Relaxed structures: amorphous BYO3 on 4H-SiC

The learned potential PET-MAD made the insulator by melting and quenching. DFT then relaxed each cell, the stacks only partly.

A periodic stack with two interfaces, and hydrogen caps where the channel is cut (B21C120H24O75Si120Y21), relaxed in r2SCAN:
381
Lattice="9.2284 5.328 0 -9.2284 5.328 0 0 0 45.3432" pbc="T T T"
Si -1.53 2.616 0.007
Si -6.183 5.287 0.003
Si 1.55 8.01 0.021
Si -9.18 5.305 0.072
Si 6.127 5.267 0.096
Si -4.595 7.99 0.057
C 0.017 1.76 0.615
C -4.62 4.434 0.598
C -1.539 4.41 0.583
C 1.541 4.431 0.614
C -6.133 7.075 0.587
C -3.049 7.094 0.602
C 0.005 7.096 0.582
C 3.083 7.101 0.599
C 6.144 7.072 0.599
C -1.522 9.76 0.614
C 4.592 4.424 0.689
C 1.549 9.757 0.714
Si 0.004 1.775 2.512
Si -4.618 4.439 2.502
Si -1.537 4.434 2.494
Si 1.538 4.44 2.502
Si 4.605 4.439 2.546
Si -6.148 7.096 2.503
Si -3.067 7.1 2.504
Si 0 7.101 2.495
Si 3.077 7.103 2.501
Si 6.147 7.099 2.51
Si -1.533 9.763 2.522
Si -7.685 4.438 2.555
C -1.538 0.888 3.142
C 1.538 0.888 3.142
C -6.152 3.552 3.142
C -3.076 3.552 3.142
C 0 3.552 3.142
C 3.076 3.552 3.142
C 6.152 3.552 3.142
C -4.614 6.216 3.142
C -1.538 6.216 3.142
C 1.538 6.216 3.142
C 4.614 6.216 3.142
C 0 8.88 3.142
Si -1.538 0.888 5.036
Si 1.538 0.888 5.036
Si -6.152 3.552 5.036
Si -3.076 3.552 5.036
Si 0 3.552 5.036
Si 3.076 3.552 5.036
Si 6.152 3.552 5.036
Si -4.614 6.216 5.036
Si -1.538 6.216 5.036
Si 1.538 6.216 5.036
Si 4.614 6.216 5.036
Si 0 8.88 5.036
C -3.076 1.776 5.666
C 0 1.776 5.666
C 3.076 1.776 5.666
C -7.69 4.44 5.666
C -4.614 4.44 5.666
C -1.538 4.44 5.666
C 1.538 4.44 5.666
C 4.614 4.44 5.666
C 7.69 4.44 5.666
C -3.076 7.104 5.666
C 0 7.104 5.666
C 3.076 7.104 5.666
Si -3.076 1.776 7.554
Si 0 1.776 7.554
Si 3.076 1.776 7.554
Si -7.69 4.44 7.554
Si -4.614 4.44 7.554
Si -1.538 4.44 7.554
Si 1.538 4.44 7.554
Si 4.614 4.44 7.554
Si 7.69 4.44 7.554
Si -3.076 7.104 7.554
Si 0 7.104 7.554
Si 3.076 7.104 7.554
C 0 0 8.178
C -4.614 2.664 8.178
C -1.538 2.664 8.178
C 1.538 2.664 8.178
C 4.614 2.664 8.178
C -6.152 5.328 8.178
C -3.076 5.328 8.178
C 0 5.328 8.178
C 3.076 5.328 8.178
C 6.152 5.328 8.178
C -1.538 7.992 8.178
C 1.538 7.992 8.178
Si 0 0 10.071
Si -4.614 2.664 10.071
Si -1.538 2.664 10.071
Si 1.538 2.664 10.071
Si 4.614 2.664 10.071
Si -6.152 5.328 10.071
Si -3.076 5.328 10.071
Si 0 5.328 10.071
Si 3.076 5.328 10.071
Si 6.152 5.328 10.071
Si -1.538 7.992 10.071
Si 1.538 7.992 10.071
C -3.076 1.776 10.702
C 0 1.776 10.702
C 3.076 1.776 10.702
C -7.69 4.44 10.702
C -4.614 4.44 10.702
C -1.538 4.44 10.702
C 1.538 4.44 10.702
C 4.614 4.44 10.702
C 7.69 4.44 10.702
C -3.076 7.104 10.702
C 0 7.104 10.702
C 3.076 7.104 10.702
H -3.076 1.776 11.772
H 0 1.776 11.772
H 3.076 1.776 11.772
H -7.69 4.44 11.772
H -4.614 4.44 11.772
H -1.538 4.44 11.772
H 1.538 4.44 11.772
H 4.614 4.44 11.772
H 7.69 4.44 11.772
H -3.076 7.104 11.772
H 0 7.104 11.772
H 3.076 7.104 11.772
H -3.076 1.776 15.632
H 0 1.776 15.632
H 3.076 1.776 15.632
H -7.69 4.44 15.632
H -4.614 4.44 15.632
H -1.538 4.44 15.632
H 1.538 4.44 15.632
H 4.614 4.44 15.632
H 7.69 4.44 15.632
H -3.076 7.104 15.632
H 0 7.104 15.632
H 3.076 7.104 15.632
C -3.076 1.776 16.702
C 0 1.776 16.702
C 3.076 1.776 16.702
C -7.69 4.44 16.702
C -4.614 4.44 16.702
C -1.538 4.44 16.702
C 1.538 4.44 16.702
C 4.614 4.44 16.702
C 7.69 4.44 16.702
C -3.076 7.104 16.702
C 0 7.104 16.702
C 3.076 7.104 16.702
Si 0 0 17.333
Si -4.614 2.664 17.333
Si -1.538 2.664 17.333
Si 1.538 2.664 17.333
Si 4.614 2.664 17.333
Si -6.152 5.328 17.333
Si -3.076 5.328 17.333
Si 0 5.328 17.333
Si 3.076 5.328 17.333
Si 6.152 5.328 17.333
Si -1.538 7.992 17.333
Si 1.538 7.992 17.333
C 0 0 19.227
C -4.614 2.664 19.227
C -1.538 2.664 19.227
C 1.538 2.664 19.227
C 4.614 2.664 19.227
C -6.152 5.328 19.227
C -3.076 5.328 19.227
C 0 5.328 19.227
C 3.076 5.328 19.227
C 6.152 5.328 19.227
C -1.538 7.992 19.227
C 1.538 7.992 19.227
Si -3.076 1.776 19.85
Si 0 1.776 19.85
Si 3.076 1.776 19.85
Si -7.69 4.44 19.85
Si -4.614 4.44 19.85
Si -1.538 4.44 19.85
Si 1.538 4.44 19.85
Si 4.614 4.44 19.85
Si 7.69 4.44 19.85
Si -3.076 7.104 19.85
Si 0 7.104 19.85
Si 3.076 7.104 19.85
C -3.076 1.776 21.738
C 0 1.776 21.738
C 3.076 1.776 21.738
C -7.69 4.44 21.738
C -4.614 4.44 21.738
C -1.538 4.44 21.738
C 1.538 4.44 21.738
C 4.614 4.44 21.738
C 7.69 4.44 21.738
C -3.076 7.104 21.738
C 0 7.104 21.738
C 3.076 7.104 21.738
Si -1.538 0.888 22.369
Si 1.538 0.888 22.369
Si -6.152 3.552 22.369
Si -3.076 3.552 22.369
Si 0 3.552 22.369
Si 3.076 3.552 22.369
Si 6.152 3.552 22.369
Si -4.614 6.216 22.369
Si -1.538 6.216 22.369
Si 1.538 6.216 22.369
Si 4.614 6.216 22.369
Si 0 8.88 22.369
C -1.538 0.888 24.262
C 1.538 0.888 24.262
C -6.152 3.552 24.262
C -3.076 3.552 24.262
C 0 3.552 24.262
C 3.076 3.552 24.262
C 6.152 3.552 24.262
C -4.614 6.216 24.262
C -1.538 6.216 24.262
C 1.538 6.216 24.262
C 4.614 6.216 24.262
C 0 8.88 24.262
Si -3.079 1.779 24.903
Si -0.003 1.772 24.925
Si 3.069 1.775 24.912
Si -7.701 4.446 24.88
Si -4.607 4.444 24.903
Si -1.541 4.444 24.896
Si 1.54 4.434 24.912
Si 4.623 4.448 24.872
Si 7.69 4.441 24.901
Si -3.086 7.106 24.865
Si 0.005 7.109 24.882
Si 3.079 7.093 24.9
C -7.715 4.454 26.749
C 4.643 4.469 26.725
C -3.113 7.122 26.731
C -3.084 1.802 26.79
C -0.023 1.768 26.836
C 3.058 1.777 26.849
C 1.549 4.431 26.808
C -4.604 4.464 26.817
C -1.543 4.476 26.773
C 0.008 7.129 26.771
C 3.077 7.081 26.8
C -1.548 9.758 26.806
Si -1.567 7.963 27.314
Si 1.555 8.009 27.346
Si -4.629 2.677 27.437
Si -1.556 2.708 27.418
Si 4.6 2.722 27.355
Si -6.176 5.302 27.361
Si 3.112 5.285 27.414
Si -3.058 5.384 27.415
Si 0.015 5.354 27.407
Si 6.165 5.365 27.426
Si 1.498 2.667 27.499
Si -0.034 10.635 27.496
O -1.624 2.831 29.045
O 4.595 2.956 28.996
O -6.353 5.063 29.036
O 3.36 5.051 29.039
O 0.005 5.441 28.989
O -1.75 7.778 28.974
O 1.73 8.188 28.992
O 1.421 2.618 29.143
O -4.696 2.756 29.052
O 6.245 5.436 29.071
O -2.975 5.668 29.075
O -0.081 10.504 29.145
B 2.372 9.214 29.596
B 4.164 4.116 29.671
B -2.491 6.779 29.741
Y -3.207 2.194 30.412
Y -0.304 4.009 30.503
Y -1.966 9.389 30.508
Y 1.34 0.984 30.578
O 4.558 4.214 30.968
O -2.617 7.122 31.029
O 2.181 9.364 30.972
O 1.679 4.879 31.438
O -0.209 2.025 31.509
B 1.215 8.521 31.583
O -2.299 3.738 31.849
B 1.017 6.017 31.786
O 0.001 9.084 31.816
O 6.74 5.76 31.921
O -0.318 5.944 31.883
O 1.687 7.268 31.916
O 4.823 6.994 32.441
O 2.405 1.766 32.508
B 5.54 5.854 32.576
Y 3.145 3.952 32.682
Y -2.023 5.629 33.133
Y -1.323 2.19 33.305
O 5.132 4.901 33.522
B 1.761 1.785 33.731
O 0.61 1.098 34.019
O 2.298 5.477 34.032
Y 3.239 7.365 34.014
O -0.794 4.095 34.136
Y -0.176 9.601 34.061
O -1.116 7.545 34.309
O 1.851 8.937 34.297
O 2.275 2.741 34.63
B 6.013 4.654 34.649
O 7.144 5.418 34.639
O -3.552 5.63 35.197
O -4.897 3.585 35.402
Y 0.867 4.584 35.446
O 5.571 3.71 35.486
B -4.729 4.948 35.494
B -0.539 7.478 35.562
O -5.794 5.665 36.056
O -0.003 8.624 36.134
O -0.511 6.259 36.203
Y 3.905 2.632 36.287
Y 2.209 9.109 36.472
O 2.707 6.924 36.618
O 2.819 4.529 36.959
O -0.058 3.407 37.065
Y -2.443 5.958 37.241
B 2.764 5.81 37.398
B -1.025 3.188 37.891
O -2.268 3.834 38.018
O -4.18 7.178 37.972
O 2.654 6.072 38.824
O -1.309 6.904 38.842
O -0.979 2.131 38.886
O -7.106 4.273 38.852
B -0.167 1.073 39.233
O 1.174 1.114 39.218
O 6.007 5.754 39.193
B 7.002 4.915 39.411
B -7.01 5.516 39.477
Y -3.183 2.55 39.6
O -2.416 8.884 39.605
O 8.374 5.26 39.675
B -1.395 7.869 39.705
B 2.697 5.243 39.947
Y -4.63 7.795 39.993
O 2.816 3.922 40.115
O -5.972 5.893 40.258
Y 1.898 8.046 40.401
O 4.198 8.207 40.838
O -0.609 7.964 40.864
O -0.174 4.983 40.969
B -0.985 3.929 41.126
O -2.354 4.004 41.091
O 2.568 6.014 41.127
O -3.53 6.516 41.291
O -0.418 2.76 41.669
O 5.25 4.114 41.783
O 6.946 6.602 41.763
O 1.336 9.631 41.818
Y -4.673 4.826 42.054
Y -1.048 9.79 42.118
Y 1.53 4.255 42.341
Y -1.617 6.264 42.257
Y 4.567 6.388 42.285
B -1.462 2.153 42.413
B 5.31 3.887 43.102
B 1.557 9.67 43.221
O -1.514 8.092 43.613
O -1.543 2.443 43.721
O -4.573 2.711 43.659
O 1.612 2.667 43.706
O -6.421 5.085 43.672
O -3.123 5.321 43.678
O 0.006 5.321 43.661
O 3.134 5.317 43.691
O 1.56 8.309 43.745
O 4.747 2.84 43.751
O 5.997 4.984 43.769
O 0.28 10.451 43.762
Si -4.611 2.668 45.294
Si 1.561 2.652 45.301
Si -3.083 5.308 45.307
Si 0.009 5.309 45.301
Si 3.074 5.319 45.337
Si -1.518 7.994 45.282

A periodic stack with two interfaces, and hydrogen caps where the channel is cut (B21C120H24O75Si120Y21), relaxed in r2SCAN:
381
Lattice="9.2284 5.328 0 -9.2284 5.328 0 0 0 45.0739" pbc="T T T"
Si 1.566 2.669 0.007
Si -0.019 5.334 0.02
Si 3.144 5.351 0.038
Si 4.622 2.688 0.06
Si -3.047 5.33 0.092
Si 6.141 5.336 0.089
C -7.677 4.463 0.532
C -3.087 1.816 0.55
C -0.007 1.809 0.594
C -4.609 4.457 0.587
C 1.558 4.47 0.572
C 7.697 4.454 0.614
C -6.145 7.103 0.62
C -3.076 7.106 0.649
C -0.029 7.102 0.617
C 3.073 7.117 0.631
C 4.629 4.444 0.713
C -1.528 4.453 0.7
Si -3.08 1.789 2.486
Si -0.005 1.779 2.497
Si -7.683 4.447 2.468
Si -4.619 4.441 2.492
Si 1.542 4.449 2.499
Si -6.151 7.095 2.507
Si -3.074 7.104 2.525
Si -0.007 7.101 2.507
Si 3.078 7.107 2.504
Si -1.534 9.768 2.506
Si -1.536 4.441 2.55
Si 4.616 4.439 2.554
C -1.538 0.888 3.142
C 1.538 0.888 3.142
C -6.152 3.552 3.142
C -3.076 3.552 3.142
C 0 3.552 3.142
C 3.076 3.552 3.142
C 6.152 3.552 3.142
C -4.614 6.216 3.142
C -1.538 6.216 3.142
C 1.538 6.216 3.142
C 4.614 6.216 3.142
C 0 8.88 3.142
Si -1.538 0.888 5.036
Si 1.538 0.888 5.036
Si -6.152 3.552 5.036
Si -3.076 3.552 5.036
Si 0 3.552 5.036
Si 3.076 3.552 5.036
Si 6.152 3.552 5.036
Si -4.614 6.216 5.036
Si -1.538 6.216 5.036
Si 1.538 6.216 5.036
Si 4.614 6.216 5.036
Si 0 8.88 5.036
C -3.076 1.776 5.666
C 0 1.776 5.666
C 3.076 1.776 5.666
C -7.69 4.44 5.666
C -4.614 4.44 5.666
C -1.538 4.44 5.666
C 1.538 4.44 5.666
C 4.614 4.44 5.666
C 7.69 4.44 5.666
C -3.076 7.104 5.666
C 0 7.104 5.666
C 3.076 7.104 5.666
Si -3.076 1.776 7.554
Si 0 1.776 7.554
Si 3.076 1.776 7.554
Si -7.69 4.44 7.554
Si -4.614 4.44 7.554
Si -1.538 4.44 7.554
Si 1.538 4.44 7.554
Si 4.614 4.44 7.554
Si 7.69 4.44 7.554
Si -3.076 7.104 7.554
Si 0 7.104 7.554
Si 3.076 7.104 7.554
C 0 0 8.178
C -4.614 2.664 8.178
C -1.538 2.664 8.178
C 1.538 2.664 8.178
C 4.614 2.664 8.178
C -6.152 5.328 8.178
C -3.076 5.328 8.178
C 0 5.328 8.178
C 3.076 5.328 8.178
C 6.152 5.328 8.178
C -1.538 7.992 8.178
C 1.538 7.992 8.178
Si 0 0 10.071
Si -4.614 2.664 10.071
Si -1.538 2.664 10.071
Si 1.538 2.664 10.071
Si 4.614 2.664 10.071
Si -6.152 5.328 10.071
Si -3.076 5.328 10.071
Si 0 5.328 10.071
Si 3.076 5.328 10.071
Si 6.152 5.328 10.071
Si -1.538 7.992 10.071
Si 1.538 7.992 10.071
C -3.076 1.776 10.702
C 0 1.776 10.702
C 3.076 1.776 10.702
C -7.69 4.44 10.702
C -4.614 4.44 10.702
C -1.538 4.44 10.702
C 1.538 4.44 10.702
C 4.614 4.44 10.702
C 7.69 4.44 10.702
C -3.076 7.104 10.702
C 0 7.104 10.702
C 3.076 7.104 10.702
H -3.076 1.776 11.772
H 0 1.776 11.772
H 3.076 1.776 11.772
H -7.69 4.44 11.772
H -4.614 4.44 11.772
H -1.538 4.44 11.772
H 1.538 4.44 11.772
H 4.614 4.44 11.772
H 7.69 4.44 11.772
H -3.076 7.104 11.772
H 0 7.104 11.772
H 3.076 7.104 11.772
H -3.076 1.776 15.632
H 0 1.776 15.632
H 3.076 1.776 15.632
H -7.69 4.44 15.632
H -4.614 4.44 15.632
H -1.538 4.44 15.632
H 1.538 4.44 15.632
H 4.614 4.44 15.632
H 7.69 4.44 15.632
H -3.076 7.104 15.632
H 0 7.104 15.632
H 3.076 7.104 15.632
C -3.076 1.776 16.702
C 0 1.776 16.702
C 3.076 1.776 16.702
C -7.69 4.44 16.702
C -4.614 4.44 16.702
C -1.538 4.44 16.702
C 1.538 4.44 16.702
C 4.614 4.44 16.702
C 7.69 4.44 16.702
C -3.076 7.104 16.702
C 0 7.104 16.702
C 3.076 7.104 16.702
Si 0 0 17.333
Si -4.614 2.664 17.333
Si -1.538 2.664 17.333
Si 1.538 2.664 17.333
Si 4.614 2.664 17.333
Si -6.152 5.328 17.333
Si -3.076 5.328 17.333
Si 0 5.328 17.333
Si 3.076 5.328 17.333
Si 6.152 5.328 17.333
Si -1.538 7.992 17.333
Si 1.538 7.992 17.333
C 0 0 19.227
C -4.614 2.664 19.227
C -1.538 2.664 19.227
C 1.538 2.664 19.227
C 4.614 2.664 19.227
C -6.152 5.328 19.227
C -3.076 5.328 19.227
C 0 5.328 19.227
C 3.076 5.328 19.227
C 6.152 5.328 19.227
C -1.538 7.992 19.227
C 1.538 7.992 19.227
Si -3.076 1.776 19.85
Si 0 1.776 19.85
Si 3.076 1.776 19.85
Si -7.69 4.44 19.85
Si -4.614 4.44 19.85
Si -1.538 4.44 19.85
Si 1.538 4.44 19.85
Si 4.614 4.44 19.85
Si 7.69 4.44 19.85
Si -3.076 7.104 19.85
Si 0 7.104 19.85
Si 3.076 7.104 19.85
C -3.076 1.776 21.738
C 0 1.776 21.738
C 3.076 1.776 21.738
C -7.69 4.44 21.738
C -4.614 4.44 21.738
C -1.538 4.44 21.738
C 1.538 4.44 21.738
C 4.614 4.44 21.738
C 7.69 4.44 21.738
C -3.076 7.104 21.738
C 0 7.104 21.738
C 3.076 7.104 21.738
Si -1.538 0.888 22.369
Si 1.538 0.888 22.369
Si -6.152 3.552 22.369
Si -3.076 3.552 22.369
Si 0 3.552 22.369
Si 3.076 3.552 22.369
Si 6.152 3.552 22.369
Si -4.614 6.216 22.369
Si -1.538 6.216 22.369
Si 1.538 6.216 22.369
Si 4.614 6.216 22.369
Si 0 8.88 22.369
C -1.538 0.888 24.262
C 1.538 0.888 24.262
C -6.152 3.552 24.262
C -3.076 3.552 24.262
C 0 3.552 24.262
C 3.076 3.552 24.262
C 6.152 3.552 24.262
C -4.614 6.216 24.262
C -1.538 6.216 24.262
C 1.538 6.216 24.262
C 4.614 6.216 24.262
C 0 8.88 24.262
Si -7.689 4.444 24.843
Si -1.537 4.44 24.837
Si -0.002 1.766 24.895
Si -4.618 4.434 24.91
Si 1.534 4.439 24.901
Si 4.611 4.433 24.924
Si 7.692 4.441 24.897
Si -6.154 7.096 24.902
Si -3.078 7.102 24.9
Si -0.003 7.099 24.892
Si 3.086 7.098 24.906
Si 6.153 7.096 24.907
C -1.544 4.435 26.667
C 1.542 9.761 26.681
C -0.011 1.747 26.799
C -4.624 4.418 26.84
C 1.515 4.434 26.802
C -6.171 7.072 26.801
C -3.08 7.088 26.797
C -0.003 7.092 26.81
C 3.097 7.083 26.823
C 6.165 7.078 26.823
C -1.527 9.76 26.788
C 4.601 4.411 26.852
Si -1.523 2.698 27.323
Si 1.555 8.012 27.295
Si 1.513 2.651 27.428
Si -6.191 5.288 27.39
Si -3.055 5.298 27.368
Si -0.052 5.296 27.37
Si -1.554 7.999 27.42
Si 0.036 10.612 27.401
Si 3.047 5.301 27.461
Si 6.167 5.285 27.457
Si -4.637 7.93 27.453
Si 4.646 7.958 27.499
O 1.535 8.283 28.93
O 1.484 2.654 29.023
O -1.516 3.028 28.963
O -2.826 5.108 28.979
O -0.389 5.258 29.028
O 0.307 10.433 29.035
O -4.455 2.574 29.146
O -6.449 5.118 29.078
O 6.241 5.218 29.102
O 2.921 5.346 29.089
O -4.657 7.774 29.089
O -1.572 8.069 29.058
B -1.622 4.467 29.462
B 1.456 9.719 29.541
Y 0.066 7.234 30.329
Y -2.564 1.648 30.439
B 2.687 5.041 30.418
Y 2.704 1.918 30.517
Y -3.214 8.631 30.496
Y -5.369 3.616 30.851
O -1.712 4.322 30.899
O 1.562 9.42 30.919
O 1.804 5.951 31.046
O 3.278 4.024 31.077
O -1.919 6.685 31.355
O -5.046 5.72 31.634
B -2.014 5.372 31.737
O 5.738 5.205 31.762
O 1.303 1.173 32.024
O -3.748 2.552 32.002
O -1.05 1.694 32.175
O -1.687 9.164 32.342
B 1.78 6.676 32.401
O 2.899 7.599 32.437
O 0.527 7.377 32.493
B 0.156 1.291 32.708
B 6.681 4.816 32.717
B -4.924 6.272 32.891
O -2.217 5.113 33.069
O -4.114 7.379 33.15
Y 1.47 9.591 33.291
Y 4.327 6.135 33.406
O 1.961 5.663 33.482
Y -2.223 2.978 33.552
Y -1.509 7.265 33.667
O -5.726 5.828 33.937
O 0.228 0.79 34.034
O 0.485 3.776 33.955
O 6.502 5.364 33.955
B 0.779 5.093 34.06
O -4.242 2.527 34.768
O -0.004 5.949 34.785
O -0.145 8.789 34.817
O 4.078 4.444 35.036
O 2.719 8.604 35.094
Y -4.952 7.443 35.269
B -5.191 3.258 35.443
O -1.572 2.157 35.535
Y 0.569 2.452 35.686
Y 7.885 5.132 35.694
O -2.74 7.063 35.7
B 3.116 4.582 35.977
Y 1.105 7.421 36.071
O 2.536 3.363 36.44
O -4.681 3.881 36.606
O 2.65 5.729 36.561
B -3.009 6.23 36.745
O 0.425 0.531 36.874
O -6.526 5.495 37.036
O -4.342 6.196 37.126
Y -2.576 2.981 37.248
B -7.793 4.984 37.235
O -0.268 3.893 37.302
O -2.154 5.33 37.347
B -5.247 5.013 37.478
O -1.681 9.206 37.585
O 1.166 9.031 37.669
O 6.548 6.018 37.765
B -0.82 5.153 37.935
O 0.12 6.287 37.874
Y 1.649 4.56 38.294
B 7.098 4.895 38.376
O -5.238 4.599 38.857
O -3.64 2.838 39.124
O 3.706 4.356 39.133
Y -0.426 8.214 39.198
B -4.884 3.38 39.382
O -0.894 4.75 39.36
Y 5.036 6.038 39.712
O 7.142 4.788 39.752
B 3.276 3.38 40.077
O 3.546 7.927 40.18
O 1.862 3.512 40.268
B -1.473 5.434 40.441
O -1.841 6.719 40.41
O 3.996 2.393 40.581
O 0.45 8.98 40.92
O -1.56 4.548 41.528
O 4.814 5.2 41.539
Y 0.474 3.393 42.005
Y -4.28 6.624 42.144
Y 2.608 8.806 42.116
Y -1.306 9.599 42.115
B 4.71 5.257 42.867
B -1.634 4.58 43
O -5.94 5.386 43.272
O 4.344 8.097 43.346
O -0.14 0.126 43.385
O -1.518 3.112 43.397
O -0.285 5.139 43.425
O -1.67 8.015 43.419
O 1.604 2.67 43.459
O 4.664 2.726 43.515
O -2.808 5.267 43.477
O 3.48 5.32 43.483
O 5.97 5.27 43.504
O 1.424 7.843 43.461
Si -4.669 2.698 44.947
Si -0.01 0.039 45.011
Si -6.113 5.359 44.955
Si -1.563 7.996 45.039
Si -1.539 2.726 45.06
Si 1.512 7.964 45.064
